Relaxed structures from a DFT study of an interstitial O2 molecule in amorphous In-Ga-Zn oxide (In:Ga:Zn = 3:1:1)

They can include metastable forms and reference structures, such as a clean host or a free molecule. Learned potentials proposed many of the starting structures, and made any amorphous part.

A periodic cell (Ga14In42O100Zn14, charge -2), relaxed in HSE06:
170
Lattice="12.9995 0 0 0 12.9995 0 0 0 12.9995" pbc="T T T"
O 2.467 2.464 0.003
O 5.39 8.399 0.008
O 5.049 5.538 0.14
O 12.599 2.295 0.17
In 0.849 4.027 0.357
O 8.178 6.546 0.53
In 1.648 11.396 0.525
In 9.206 4.556 0.628
O 8.904 12.382 0.625
O 9.87 2.562 0.67
O 8.571 9.43 0.684
Zn 3.822 1.268 0.832
In 12.736 8.885 0.837
In 5.775 3.832 0.93
Ga 5.214 11.338 1.024
O 3.552 10.471 1.128
O 11.352 10.745 1.065
Zn 6.816 8.706 1.291
O 2.422 4.854 1.361
O 0.261 6.941 1.403
O 10.918 7.919 1.522
Zn 4.798 6.691 1.73
O 4.923 12.976 1.686
O 3.085 7.791 1.83
In 11.528 2.284 1.91
O 0.943 12.975 1.879
O 7.511 4.211 1.962
O 12.436 4.428 1.99
O 4.63 2.599 2.124
Ga 1.86 6.423 2.1
O 0.876 10.174 2.096
O 6.386 10.462 2.125
Ga 11.61 6.236 2.228
Ga 9.004 -0.001 2.311
O 9.953 5.349 2.419
In 9.896 9.678 2.358
O 10.803 0.406 2.593
O 6.355 7.46 2.724
In 12.308 11.805 2.652
In 8.221 6.46 2.825
O 7.7 1.155 2.923
O 4.674 5.202 3.049
In 2.778 9.667 3.051
In 3.137 3.768 3.15
In 5.512 1.03 3.41
O 8.905 11.439 3.441
O 1.377 2.657 3.452
In 7.938 3.162 3.601
O 9.105 8.214 3.625
O 1.569 5.666 3.78
In 1.699 0.551 3.917
O 11.321 2.833 3.887
O 11.386 10.167 3.871
O 11.82 6.717 4.024
In 0.029 4.1 4.067
In 6.97 10.926 4.05
O 3.611 1.314 4.285
O 2.49 11.515 4.303
O 7.602 5.247 4.529
Zn 5.883 8.178 4.46
O 4.296 9.398 4.522
O 1.534 8.81 4.589
O 12.955 12.466 4.579
O 6.16 2.804 4.71
O 5.684 12.35 4.672
In 5.489 5.037 4.924
Zn 10.223 11.298 4.997
In 0.572 6.992 5.068
In 10.664 8.168 5.091
Ga 10.487 1.92 5.208
O 8.836 2.642 5.366
O 3.597 4.085 5.435
O 7.005 9.422 5.371
In 0.837 10.58 5.476
O 10.274 0.114 5.831
In 4.054 11.578 5.768
O 5.153 6.952 5.86
O 0.031 4.831 6.049
Zn 8.743 5.125 6.114
In 3.381 8.351 6.109
In 3.484 2.077 6.206
O 1.497 1.042 6.261
Ga 7.002 2.403 6.346
O 9.439 6.992 6.347
O 9.874 9.844 6.256
O 12.379 8.103 6.498
In 12.596 0.306 6.597
O 11.683 2.226 6.56
O 2.019 6.872 6.568
Zn 8.211 8.707 6.622
O 2.591 10.235 6.786
O 7.394 0.701 6.978
O 12.525 11.214 6.962
O 3.736 0.173 7.17
O 7.421 4.021 7.233
Ga 11.896 3.966 7.205
In 2.744 4.999 7.156
Ga 9.122 0.266 7.307
O 5.33 2.275 7.316
O 10.149 4.521 7.412
O 5.512 11.182 7.408
O 2.449 3.063 8.013
In 10.941 10.389 8.048
O 4.615 5.303 8.062
In 5.666 7.053 8.115
In 0.216 7.2 8.149
O 7.571 7.616 8.126
In 5.57 0.318 8.247
O 3.912 8.201 8.308
In 9.661 6.805 8.427
O 9.425 11.831 8.401
In 2.097 0.9 8.501
Zn 5.674 3.822 8.467
O 9.581 1.511 8.624
O 12.814 0.618 8.711
O 4.785 11.069 8.664
In 8.831 3.475 8.832
O 1.621 5.779 8.861
O 9.815 8.886 8.931
In 2.897 10.092 8.866
O 12.425 3.688 8.951
O 11.601 6.537 9.243
Zn 11.492 1.877 9.351
O 1.253 8.656 9.351
O 1.965 11.914 9.417
Zn 2.71 7.225 9.589
O 6.899 3.018 9.69
O 4.082 0.834 9.848
In 1.395 3.922 9.818
O 9.019 5.333 9.783
O 6.713 12.53 9.84
Zn 0.106 12.137 9.936
O 11.909 10.662 9.965
Ga 8.535 9.346 10.106
O 6.716 9.536 10.069
In 8.788 12.792 10.171
Ga 5.763 11.036 10.45
O 1.606 1.878 10.461
O 5.877 6.406 10.504
In 11.418 4.928 10.636
O 10.473 3.002 10.683
O 3.486 4.327 10.676
Zn 0.067 9.215 10.791
Zn 3.299 12.287 10.823
O 3.975 10.409 10.92
O 10.67 0.207 11.239
In 3.644 2.354 11.19
O 8.414 7.864 11.201
O 9.008 10.842 11.235
In 7.75 5.853 11.344
Zn 6.178 8.201 11.323
Ga 6.959 2.488 11.414
O 3.258 7.197 11.392
O 8.275 1.28 11.549
O 0.348 4.681 11.473
Ga 4.356 5.729 11.477
Ga 10.011 1.779 12.016
O 11.553 8.947 12.03
In 11.132 11.243 12
O 0.169 12.144 12.029
O 7.55 4.028 12.29
O 10.44 5.688 12.303
In 0.992 1.045 12.396
O 5.393 2.333 12.369
O 1.352 9.483 12.415
O 6.227 11.239 12.418
O 2.834 12.868 12.575
In 9.855 7.716 12.726
In 3.379 8.86 12.653
Ga 8.014 11.031 12.887
